Relaxed structures: InAs0.625P0.375/AlP0.375Sb0.625 on InP(001)

Each layer is strained to the substrate's lattice, and an alloy is one quasirandom cell.

A superlattice of the two layers (Al24As17In24P18Sb13), relaxed in r2SCAN:
96
Lattice="8.3226 0 0 0 8.3226 0 0 0 36.1203" pbc="T T T"
In 4.116 0.012 0.576
In 4.116 4.149 0.558
In 0.044 0.094 0.69
In 0.043 4.066 0.671
As 6.208 0.01 2.179
As 2.116 4.15 2.239
As 6.208 4.151 2.153
As 2.116 0.01 2.266
In 2.113 2.093 3.832
In 6.208 2.093 3.771
In 2.121 6.228 3.823
In 6.204 6.229 3.766
P 4.177 6.216 5.336
As 8.31 6.218 5.344
As 4.177 2.102 5.412
As 8.307 2.108 5.352
In 8.32 0 6.897
In 4.166 4.226 6.95
In 4.166 8.255 6.864
In 8.321 4.166 6.984
P 2.094 4.183 8.464
P 6.231 4.184 8.458
As 2.094 8.304 8.463
As 6.231 8.304 8.46
In 2.128 2.124 9.98
In 6.198 2.125 9.961
In 2.082 6.201 10.034
In 6.242 6.2 10.015
P 4.176 2.097 11.51
As 8.311 2.094 11.514
P 4.175 6.226 11.513
P 8.311 6.224 11.505
In 4.189 0 12.984
In 4.189 4.161 13.019
In 8.298 8.266 13.029
In 8.298 4.214 13.063
As 2.095 8.295 14.545
As 2.095 4.187 14.571
As 6.23 8.296 14.649
As 6.23 4.186 14.675
In 2.061 2.073 16.082
In 6.26 2.073 16.225
In 2.136 6.248 16.167
In 6.189 6.248 16.309
As 4.091 2.077 17.723
As 0.073 2.077 17.788
As 0.073 6.246 17.789
P 4.091 6.246 17.808
Al 0.176 4.166 19.138
Al 4.006 4.173 19.06
Al 0.177 8.319 19.144
Al 4.006 8.312 19.066
Sb 6.223 0.016 20.511
P 2.121 4.149 20.547
Sb 6.223 4.145 20.506
P 2.121 0.012 20.551
Al 2.191 6.241 21.828
Al 2.11 2.082 21.9
Al 6.233 2.082 22.117
Al 6.088 6.241 22.051
P 0.049 2.082 23.288
P 4.12 2.081 23.305
P 4.086 6.241 23.324
Sb 0.034 6.242 23.4
Al 4.132 0.01 24.602
Al 4.132 4.151 24.603
Al 0.016 0.203 24.767
Al 0.016 3.959 24.768
Sb 2.131 0.067 26.297
Sb 6.183 0.063 26.298
Sb 2.131 4.094 26.297
Sb 6.183 4.099 26.298
Al 2.082 6.242 27.782
Al 6.246 6.242 27.849
Al 2.245 2.081 27.971
Al 6.045 2.081 28.024
Sb 0.027 2.081 29.42
P 4.101 2.082 29.447
Sb 0.05 6.241 29.435
Sb 4.122 6.241 29.426
Al 4.018 0.162 30.878
Al 4.018 4 30.882
Al 0.177 0.01 31.038
Al 0.176 4.151 31.042
P 2.153 0.051 32.395
Sb 6.205 0.057 32.377
P 2.153 4.11 32.4
Sb 6.205 4.104 32.383
Al 2.247 6.244 33.628
Al 2.103 2.078 33.8
Al 6.029 6.245 33.869
Al 6.263 2.077 34.045
Sb 0.038 6.247 35.103
P 0.075 2.075 35.188
P 4.121 2.075 35.171
P 4.07 6.246 35.177
